Relaxed structures: Pm-3m ScRh3(111) on P63/mmc Re(0001)

1 cell of ScRh3(111) on 4 of Re(0001), with [01-1] along [11-20]; the film is strained by +0.0% and +0.0% in the plane and +0.2% along its normal. The learned potential PET-MAD placed the film on the substrate, for up to three pairs of terminations. DFT then relaxed up to 6 Å on each side of the interface, with the rest of the substrate held and the rest of the film rigid, and the same atoms of each slab alone.

The interface (24 Re, 18 Rh and 6 Sc atoms), relaxed in r2SCAN+rVV10:
48
Lattice="5.502 0 0 -2.751 4.7649 0 0 0 38.4" pbc="T T F"
Re 0 1.589 6.951
Re 2.751 1.589 6.951
Re -1.376 3.972 6.951
Re 1.375 3.972 6.951
Re 1.376 0.795 9.069
Re 4.127 0.795 9.069
Re 0 3.177 9.069
Re 2.751 3.177 9.069
Re 0 1.588 11.33
Re 2.751 1.588 11.33
Re -1.376 3.971 11.33
Re 1.375 3.971 11.33
Re 1.375 0.794 13.509
Re 4.127 0.791 13.507
Re 0.003 3.178 13.507
Re 2.752 3.176 13.476
Re 0.004 1.585 15.755
Re 2.755 1.591 15.794
Re -1.376 3.965 15.794
Re 1.381 3.967 15.8
Re 1.374 0.795 17.895
Re 4.143 0.796 17.907
Re 0.006 3.161 17.907
Re 2.752 3.175 18.067
Rh 2.753 1.56 20.13
Rh -1.351 3.982 20.13
Rh 1.347 3.986 20.137
Sc 0.003 1.585 20.424
Sc 2.766 3.166 22.436
Rh 1.4 0.779 22.493
Rh 4.123 0.778 22.496
Rh 0.011 3.186 22.496
Rh -1.374 2.38 24.719
Rh 1.394 2.381 24.717
Rh 2.76 4.747 24.717
Sc 0.01 4.757 24.74
Sc 0.013 1.579 26.968
Rh 2.764 1.579 26.968
Rh -1.363 3.962 26.968
Rh 1.389 3.961 26.966
Rh 1.4 0.777 29.21
Rh 4.127 0.777 29.208
Rh 0.012 3.183 29.21
Sc 2.76 3.167 29.175
Rh -1.369 2.379 31.366
Rh 1.392 2.379 31.37
Rh -2.739 4.751 31.37
Sc 0.012 4.758 31.452

The strained slab of Pm-3m ScRh3(111) alone (18 Rh and 6 Sc atoms), relaxed in r2SCAN+rVV10:
24
Lattice="5.502 0 0 -2.751 4.7649 0 0 0 25.6" pbc="T T F"
Sc 0.003 1.579 7.204
Rh 2.753 1.591 7.276
Rh -1.386 3.954 7.276
Rh 1.389 3.954 7.273
Rh 1.353 0.797 9.437
Rh 4.134 0.796 9.436
Rh -0.006 3.155 9.436
Sc 2.744 3.171 9.465
Rh 1.371 2.378 11.669
Rh 4.117 2.378 11.666
Sc -0.004 4.759 11.689
Rh 2.744 4.756 11.669
Sc -0.003 1.58 13.925
Rh 2.748 1.579 13.925
Rh -1.379 3.962 13.925
Rh 1.374 3.962 13.923
Sc 2.744 3.167 16.132
Rh 1.385 0.777 16.167
Rh 4.111 0.777 16.165
Rh -0.004 3.183 16.168
Rh 1.376 2.379 18.327
Rh 4.117 2.379 18.323
Rh 2.748 4.751 18.327
Sc -0.003 4.758 18.409
